Relaxed structures from a DFT study of interstitial O at the 1/2⟨110⟩ edge dislocation in Ni (Fm-3m)

They can include metastable forms and reference structures, such as a clean host or a free molecule. Learned potentials proposed many of the starting structures, and made any amorphous part.

The defect in the perfect supercell (Ni288O, net moment 184.3 μB), relaxed in RPBE with the first 48 atoms held:
289
Lattice="20.1097 0 0 10.0548 18.4719 0 0 0 8.7077" pbc="T T T"
Ni 5.027 6.157 0
Ni 7.541 6.157 0
Ni 15.082 12.315 0
Ni 17.596 12.315 0
Ni 6.284 2.052 0.726
Ni 8.798 8.21 0.726
Ni 11.312 8.21 0.726
Ni 21.367 8.21 0.726
Ni 23.88 8.21 0.726
Ni 16.339 14.367 0.726
Ni 15.082 10.262 1.451
Ni 17.596 10.262 1.451
Ni 6.284 0 2.177
Ni 3.771 6.157 2.177
Ni 6.284 6.157 2.177
Ni 8.798 6.157 2.177
Ni 16.339 12.315 2.177
Ni 10.055 8.21 2.903
Ni 22.623 8.21 2.903
Ni 6.284 4.105 3.628
Ni 13.825 10.262 3.628
Ni 16.339 10.262 3.628
Ni 18.853 10.262 3.628
Ni 16.339 16.42 3.628
Ni 5.027 6.157 4.354
Ni 7.541 6.157 4.354
Ni 15.082 12.315 4.354
Ni 17.596 12.315 4.354
Ni 6.284 2.052 5.08
Ni 8.798 8.21 5.08
Ni 11.312 8.21 5.08
Ni 21.367 8.21 5.08
Ni 23.88 8.21 5.08
Ni 16.339 14.367 5.08
Ni 15.082 10.262 5.805
Ni 17.596 10.262 5.805
Ni 6.284 0 6.531
Ni 3.771 6.157 6.531
Ni 6.284 6.157 6.531
Ni 8.798 6.157 6.531
Ni 16.339 12.315 6.531
Ni 10.055 8.21 7.257
Ni 22.623 8.21 7.257
Ni 6.284 4.105 7.982
Ni 13.825 10.262 7.982
Ni 16.339 10.262 7.982
Ni 18.853 10.262 7.982
Ni 16.339 16.42 7.982
Ni 0.083 0.009 0.004
Ni 2.547 0.001 0.002
Ni 5.037 0 0.001
Ni 7.532 0 0.001
Ni 10.021 0.001 0.003
Ni 12.485 0.01 0.004
Ni 10.053 6.16 0
Ni 22.625 6.159 0
Ni 7.545 12.285 0.007
Ni 10.057 12.309 0.002
Ni 12.57 12.313 -0.001
Ni 20.108 12.314 -0.001
Ni 22.62 12.31 0.002
Ni 25.132 12.286 0.007
Ni 14.863 0.092 0.109
Ni 17.813 0.092 0.105
Ni 1.284 2.065 0.731
Ni 3.782 2.056 0.729
Ni 8.787 2.056 0.729
Ni 11.284 2.065 0.732
Ni 13.772 2.111 0.739
Ni 16.339 2.097 0.721
Ni 18.907 2.111 0.739
Ni 6.284 8.203 0.729
Ni 13.825 8.215 0.723
Ni 16.339 8.217 0.72
Ni 18.854 8.215 0.723
Ni 8.797 14.358 0.727
Ni 11.315 14.365 0.725
Ni 13.828 14.365 0.724
Ni 18.85 14.366 0.724
Ni 21.363 14.365 0.725
Ni 23.88 14.359 0.727
Ni 26.394 14.295 0.761
Ni 15.076 4.128 1.439
Ni 17.603 4.128 1.439
Ni 10.068 16.421 1.45
Ni 20.099 16.418 1.45
Ni 22.61 16.422 1.45
Ni 2.522 4.111 1.454
Ni 5.03 4.107 1.453
Ni 7.538 4.107 1.452
Ni 10.046 4.112 1.454
Ni 12.551 4.13 1.455
Ni 20.128 4.129 1.455
Ni 7.542 10.251 1.458
Ni 10.056 10.261 1.453
Ni 12.569 10.263 1.451
Ni 20.109 10.263 1.451
Ni 22.623 10.261 1.453
Ni 25.136 10.251 1.458
Ni 12.578 16.417 1.45
Ni 15.085 16.418 1.451
Ni 17.592 16.419 1.45
Ni 25.119 16.4 1.48
Ni 27.668 16.401 1.479
Ni 1.29 0.004 2.185
Ni 3.784 0.001 2.18
Ni 8.784 0.001 2.179
Ni 11.278 0.004 2.185
Ni 13.757 0.012 2.208
Ni 16.339 0.011 2.184
Ni 18.92 0.011 2.207
Ni 11.306 6.167 2.179
Ni 13.823 6.168 2.172
Ni 16.339 6.174 2.165
Ni 18.855 6.168 2.172
Ni 21.372 6.166 2.179
Ni 8.799 12.309 2.181
Ni 11.314 12.313 2.176
Ni 13.827 12.314 2.176
Ni 18.851 12.314 2.176
Ni 21.364 12.313 2.176
Ni 23.879 12.31 2.181
Ni 26.394 12.289 2.195
Ni 2.528 2.058 2.909
Ni 5.032 2.054 2.906
Ni 7.536 2.054 2.905
Ni 10.04 2.059 2.909
Ni 12.544 2.068 2.911
Ni 15.07 2.066 2.873
Ni 17.609 2.067 2.873
Ni 20.134 2.067 2.911
Ni 5.027 8.205 2.905
Ni 7.541 8.205 2.905
Ni 12.568 8.213 2.901
Ni 15.082 8.216 2.899
Ni 17.597 8.216 2.899
Ni 20.11 8.213 2.902
Ni 10.06 14.363 2.9
Ni 12.573 14.364 2.9
Ni 15.084 14.366 2.902
Ni 17.594 14.366 2.901
Ni 20.105 14.365 2.9
Ni 22.618 14.364 2.9
Ni 25.136 14.356 2.917
Ni 27.652 14.356 2.916
Ni 3.775 4.108 3.631
Ni 8.793 4.108 3.631
Ni 11.303 4.113 3.631
Ni 13.822 4.114 3.621
Ni 16.339 4.129 3.602
Ni 18.857 4.114 3.621
Ni 21.375 4.112 3.631
Ni 6.284 10.25 3.637
Ni 8.799 10.258 3.631
Ni 11.313 10.261 3.627
Ni 21.365 10.261 3.627
Ni 23.879 10.258 3.631
Ni 11.324 16.416 3.627
Ni 13.831 16.418 3.627
Ni 18.847 16.418 3.627
Ni 21.354 16.417 3.627
Ni 23.862 16.415 3.63
Ni 26.394 16.422 3.633
Ni 28.925 16.415 3.629
Ni 15.047 0.008 4.293
Ni 17.631 0.008 4.293
Ni 15.082 6.167 4.345
Ni 17.597 6.167 4.345
Ni 0.03 0.001 4.361
Ni 2.53 0 4.357
Ni 5.032 0 4.355
Ni 7.536 0 4.355
Ni 10.039 0.001 4.357
Ni 12.538 0.001 4.361
Ni 10.052 6.16 4.355
Ni 12.567 6.161 4.351
Ni 20.111 6.161 4.351
Ni 22.626 6.16 4.355
Ni 7.543 12.305 4.361
Ni 10.06 12.309 4.352
Ni 12.572 12.312 4.352
Ni 20.106 12.313 4.352
Ni 22.618 12.31 4.352
Ni 25.135 12.305 4.361
Ni 16.339 2.106 5.016
Ni 1.266 2.056 5.085
Ni 3.777 2.054 5.083
Ni 8.792 2.055 5.083
Ni 11.302 2.057 5.084
Ni 13.822 2.057 5.069
Ni 18.856 2.057 5.069
Ni 6.284 8.203 5.082
Ni 13.825 8.213 5.076
Ni 16.339 8.215 5.075
Ni 18.853 8.213 5.076
Ni 8.81 14.353 5.08
Ni 11.32 14.362 5.076
Ni 13.829 14.365 5.078
Ni 18.849 14.365 5.077
Ni 21.358 14.363 5.076
Ni 23.868 14.353 5.08
Ni 26.394 14.356 5.092
Ni 2.517 4.107 5.807
Ni 5.029 4.106 5.807
Ni 7.539 4.106 5.807
Ni 10.051 4.107 5.807
Ni 12.566 4.108 5.801
Ni 15.081 4.123 5.79
Ni 17.597 4.122 5.79
Ni 20.112 4.107 5.801
Ni 7.543 10.249 5.808
Ni 25.134 10.25 5.808
Ni 10.061 10.254 5.804
Ni 12.571 10.261 5.804
Ni 20.107 10.261 5.804
Ni 22.617 10.254 5.804
Ni 10.07 16.413 5.804
Ni 12.579 16.416 5.802
Ni 15.086 16.418 5.804
Ni 17.592 16.418 5.804
Ni 20.098 16.416 5.802
Ni 22.608 16.414 5.804
Ni 25.115 16.397 5.784
Ni 27.674 16.396 5.784
Ni 16.341 0.088 6.287
Ni 1.283 -0.001 6.532
Ni 3.782 -0.001 6.531
Ni 8.787 0 6.531
Ni 11.286 -0.001 6.532
Ni 13.785 0.004 6.51
Ni 18.894 0.003 6.509
Ni 11.311 6.159 6.529
Ni 13.824 6.165 6.524
Ni 16.339 6.169 6.522
Ni 18.855 6.165 6.524
Ni 21.367 6.159 6.529
Ni 8.812 12.288 6.528
Ni 11.318 12.309 6.529
Ni 13.828 12.313 6.53
Ni 18.85 12.313 6.53
Ni 21.36 12.31 6.529
Ni 23.866 12.289 6.528
Ni 26.393 12.284 6.533
Ni 15.067 2.094 7.237
Ni 17.612 2.094 7.237
Ni 25.108 14.295 7.246
Ni 27.678 14.293 7.246
Ni 2.523 2.054 7.259
Ni 5.031 2.053 7.258
Ni 7.538 2.054 7.258
Ni 10.046 2.055 7.259
Ni 12.559 2.056 7.256
Ni 20.12 2.055 7.257
Ni 5.027 8.203 7.258
Ni 7.542 8.203 7.258
Ni 12.568 8.212 7.255
Ni 15.082 8.215 7.252
Ni 17.597 8.215 7.252
Ni 20.11 8.212 7.254
Ni 10.067 14.354 7.254
Ni 12.575 14.363 7.254
Ni 15.085 14.365 7.255
Ni 17.593 14.365 7.255
Ni 20.102 14.363 7.254
Ni 22.61 14.355 7.254
Ni 3.773 4.106 7.984
Ni 8.795 4.107 7.983
Ni 11.307 4.11 7.981
Ni 13.818 4.124 7.976
Ni 16.339 4.123 7.97
Ni 18.861 4.123 7.976
Ni 21.372 4.109 7.981
Ni 6.284 10.245 7.987
Ni 8.801 10.252 7.984
Ni 11.313 10.261 7.982
Ni 21.365 10.261 7.982
Ni 23.877 10.252 7.984
Ni 26.395 16.157 7.985
Ni 11.332 16.415 7.979
Ni 13.834 16.416 7.98
Ni 18.844 16.417 7.98
Ni 21.346 16.416 7.979
Ni 23.841 16.399 7.98
Ni 28.946 16.398 7.979
O 26.391 17.956 7.983
Ni 12.566 6.166 8.705
Ni 15.081 6.171 8.699
Ni 17.597 6.171 8.699
Ni 20.113 6.165 8.705

The defect in the perfect supercell (Ni288O, net moment 184.8 μB), relaxed in RPBE with the first 44 atoms held:
289
Lattice="20.1097 0 0 10.0548 18.4719 0 0 0 8.7077" pbc="T T T"
Ni 7.541 0 0
Ni 5.027 6.157 0
Ni 7.541 6.157 0
Ni 10.055 6.157 0
Ni 17.596 12.315 0
Ni 7.541 4.105 1.451
Ni 15.082 10.262 1.451
Ni 17.596 10.262 1.451
Ni 20.11 10.262 1.451
Ni 17.596 16.42 1.451
Ni 6.284 6.157 2.177
Ni 8.798 6.157 2.177
Ni 16.339 12.315 2.177
Ni 18.853 12.315 2.177
Ni 7.541 2.052 2.903
Ni 12.569 8.21 2.903
Ni 22.623 8.21 2.903
Ni 17.596 14.367 2.903
Ni 6.284 4.105 3.628
Ni 8.798 4.105 3.628
Ni 16.339 10.262 3.628
Ni 18.853 10.262 3.628
Ni 7.541 0 4.354
Ni 5.027 6.157 4.354
Ni 7.541 6.157 4.354
Ni 10.055 6.157 4.354
Ni 17.596 12.315 4.354
Ni 7.541 4.105 5.805
Ni 15.082 10.262 5.805
Ni 17.596 10.262 5.805
Ni 20.11 10.262 5.805
Ni 17.596 16.42 5.805
Ni 6.284 6.157 6.531
Ni 8.798 6.157 6.531
Ni 16.339 12.315 6.531
Ni 18.853 12.315 6.531
Ni 7.541 2.052 7.257
Ni 12.569 8.21 7.257
Ni 22.623 8.21 7.257
Ni 17.596 14.367 7.257
Ni 6.284 4.105 7.982
Ni 8.798 4.105 7.982
Ni 16.339 10.262 7.982
Ni 18.853 10.262 7.982
Ni 0.05 0.018 0.019
Ni 2.537 0.003 0.002
Ni 5.037 0.001 0.001
Ni 10.046 0.002 0.002
Ni 12.546 0.004 0.002
Ni 15.034 0.02 0.019
Ni 12.566 6.162 0.001
Ni 22.626 6.161 0.001
Ni 7.541 12.293 0.01
Ni 10.058 12.3 0.005
Ni 12.571 12.312 0.001
Ni 15.084 12.314 0
Ni 20.108 12.314 -0.001
Ni 22.621 12.313 0
Ni 25.134 12.302 0.004
Ni 17.596 0.09 0.11
Ni 1.274 2.065 0.729
Ni 3.78 2.056 0.729
Ni 6.287 2.054 0.727
Ni 8.796 2.054 0.727
Ni 11.303 2.057 0.728
Ni 13.81 2.066 0.729
Ni 16.323 2.084 0.727
Ni 18.871 2.084 0.727
Ni 6.284 8.206 0.728
Ni 8.798 8.205 0.729
Ni 11.312 8.209 0.727
Ni 13.825 8.213 0.725
Ni 16.339 8.215 0.724
Ni 18.854 8.215 0.724
Ni 21.368 8.213 0.725
Ni 23.881 8.209 0.727
Ni 8.801 14.337 0.748
Ni 26.391 14.339 0.747
Ni 11.317 14.363 0.726
Ni 13.83 14.365 0.724
Ni 16.341 14.366 0.725
Ni 18.851 14.366 0.725
Ni 21.362 14.365 0.724
Ni 23.875 14.364 0.725
Ni 15.076 4.118 1.45
Ni 17.596 4.122 1.445
Ni 20.116 4.118 1.45
Ni 2.52 4.111 1.453
Ni 5.03 4.106 1.453
Ni 10.052 4.107 1.452
Ni 12.563 4.111 1.453
Ni 7.541 10.252 1.457
Ni 10.056 10.256 1.455
Ni 12.569 10.261 1.452
Ni 22.623 10.261 1.452
Ni 25.136 10.257 1.455
Ni 10.08 16.416 1.471
Ni 12.586 16.419 1.452
Ni 15.09 16.418 1.451
Ni 20.103 16.419 1.45
Ni 22.607 16.419 1.452
Ni 25.112 16.417 1.471
Ni 27.651 16.401 1.493
Ni 1.279 0.004 2.18
Ni 3.783 0.002 2.179
Ni 6.288 0 2.178
Ni 8.795 0.001 2.178
Ni 11.3 0.002 2.179
Ni 13.805 0.005 2.181
Ni 16.318 0.005 2.188
Ni 18.875 0.005 2.188
Ni 3.772 6.159 2.178
Ni 11.31 6.159 2.178
Ni 13.823 6.163 2.176
Ni 16.338 6.166 2.172
Ni 18.854 6.166 2.173
Ni 21.369 6.162 2.176
Ni 8.799 12.302 2.186
Ni 11.315 12.309 2.178
Ni 13.828 12.312 2.176
Ni 21.364 12.313 2.176
Ni 23.877 12.31 2.178
Ni 26.393 12.303 2.186
Ni 2.523 2.056 2.906
Ni 5.032 2.054 2.905
Ni 10.051 2.055 2.905
Ni 12.56 2.057 2.905
Ni 15.072 2.063 2.897
Ni 17.597 2.064 2.886
Ni 20.121 2.062 2.897
Ni 5.027 8.207 2.905
Ni 7.541 8.205 2.905
Ni 10.055 8.207 2.905
Ni 15.082 8.212 2.901
Ni 17.596 8.214 2.9
Ni 20.11 8.212 2.901
Ni 10.066 14.356 2.908
Ni 12.577 14.362 2.9
Ni 15.087 14.365 2.901
Ni 20.105 14.366 2.901
Ni 22.615 14.363 2.899
Ni 25.126 14.356 2.908
Ni 27.651 14.354 2.92
Ni 3.773 4.106 3.63
Ni 11.309 4.107 3.629
Ni 13.822 4.11 3.627
Ni 16.338 4.116 3.619
Ni 18.854 4.116 3.619
Ni 21.37 4.109 3.627
Ni 6.283 10.253 3.633
Ni 8.799 10.253 3.633
Ni 11.314 10.256 3.629
Ni 13.827 10.26 3.627
Ni 21.365 10.261 3.627
Ni 23.877 10.257 3.629
Ni 11.333 16.414 3.625
Ni 13.838 16.417 3.627
Ni 16.343 16.419 3.628
Ni 18.849 16.419 3.627
Ni 21.355 16.418 3.627
Ni 23.859 16.415 3.625
Ni 26.372 16.413 3.618
Ni 28.93 16.413 3.618
Ni 0.026 0.002 4.334
Ni 15.058 0.003 4.335
Ni 17.596 0.016 4.314
Ni 17.596 6.166 4.348
Ni 2.531 -0.001 4.353
Ni 5.035 0 4.355
Ni 10.048 0.001 4.354
Ni 12.552 0.001 4.353
Ni 12.568 6.158 4.353
Ni 15.082 6.163 4.35
Ni 20.11 6.162 4.35
Ni 22.624 6.158 4.354
Ni 7.541 12.297 4.361
Ni 10.061 12.3 4.356
Ni 12.575 12.308 4.352
Ni 15.085 12.312 4.353
Ni 20.107 12.313 4.353
Ni 22.617 12.309 4.352
Ni 25.13 12.301 4.356
Ni 1.262 2.055 5.08
Ni 3.776 2.054 5.082
Ni 6.286 2.053 5.081
Ni 8.796 2.054 5.081
Ni 11.307 2.055 5.081
Ni 13.821 2.056 5.079
Ni 16.336 2.081 5.058
Ni 18.856 2.08 5.059
Ni 6.284 8.204 5.082
Ni 8.798 8.204 5.082
Ni 11.313 8.206 5.08
Ni 13.826 8.21 5.078
Ni 16.339 8.214 5.077
Ni 18.853 8.213 5.077
Ni 21.366 8.21 5.078
Ni 23.879 8.207 5.08
Ni 8.815 14.334 5.078
Ni 26.376 14.334 5.078
Ni 11.328 14.353 5.076
Ni 13.835 14.362 5.077
Ni 16.342 14.366 5.079
Ni 18.85 14.366 5.079
Ni 21.357 14.363 5.076
Ni 23.864 14.354 5.076
Ni 27.651 16.328 5.695
Ni 2.516 4.106 5.805
Ni 5.029 4.105 5.806
Ni 10.053 4.106 5.806
Ni 12.567 4.107 5.805
Ni 15.08 4.118 5.801
Ni 17.596 4.126 5.795
Ni 20.113 4.117 5.801
Ni 7.541 10.249 5.809
Ni 10.058 10.252 5.807
Ni 12.571 10.257 5.805
Ni 22.621 10.258 5.805
Ni 25.134 10.252 5.807
Ni 10.104 16.398 5.787
Ni 12.592 16.415 5.803
Ni 15.092 16.418 5.804
Ni 20.101 16.418 5.804
Ni 22.601 16.416 5.803
Ni 25.088 16.401 5.786
Ni 1.296 0.001 6.531
Ni 3.786 0 6.531
Ni 6.289 0 6.531
Ni 8.794 0.001 6.531
Ni 11.297 0.002 6.531
Ni 13.789 0.003 6.531
Ni 16.236 0.086 6.473
Ni 18.959 0.084 6.473
Ni 3.771 6.157 6.531
Ni 11.312 6.157 6.531
Ni 13.824 6.162 6.53
Ni 16.338 6.168 6.526
Ni 18.854 6.168 6.527
Ni 21.368 6.161 6.53
Ni 8.803 12.291 6.534
Ni 11.319 12.302 6.531
Ni 13.829 12.311 6.53
Ni 21.363 12.312 6.53
Ni 23.873 12.304 6.53
Ni 26.389 12.292 6.534
Ni 17.596 2.11 7.25
Ni 2.526 2.058 7.259
Ni 5.033 2.054 7.258
Ni 10.05 2.054 7.258
Ni 12.557 2.059 7.259
Ni 15.063 2.082 7.26
Ni 20.13 2.081 7.261
Ni 5.026 8.206 7.258
Ni 7.541 8.204 7.259
Ni 10.056 8.206 7.258
Ni 15.082 8.213 7.255
Ni 17.596 8.215 7.254
Ni 20.111 8.213 7.255
Ni 10.075 14.335 7.253
Ni 25.117 14.338 7.252
Ni 27.651 14.307 7.263
Ni 12.581 14.36 7.254
Ni 15.087 14.365 7.255
Ni 20.105 14.366 7.255
Ni 22.611 14.361 7.254
O 27.651 17.445 7.257
Ni 3.774 4.107 7.983
Ni 11.309 4.108 7.983
Ni 13.819 4.116 7.982
Ni 16.334 4.127 7.979
Ni 18.858 4.126 7.979
Ni 21.374 4.115 7.982
Ni 6.283 10.251 7.986
Ni 8.799 10.25 7.987
Ni 11.313 10.257 7.984
Ni 13.826 10.262 7.982
Ni 21.366 10.263 7.982
Ni 23.878 10.258 7.983
Ni 8.903 16.332 8.04
Ni 26.289 16.335 8.041
Ni 11.35 16.416 7.982
Ni 13.841 16.418 7.982
Ni 16.343 16.419 7.981
Ni 18.849 16.419 7.982
Ni 21.352 16.419 7.982
Ni 23.843 16.418 7.982
Ni 15.08 6.167 8.706
Ni 17.596 6.169 8.704
Ni 20.113 6.167 8.706
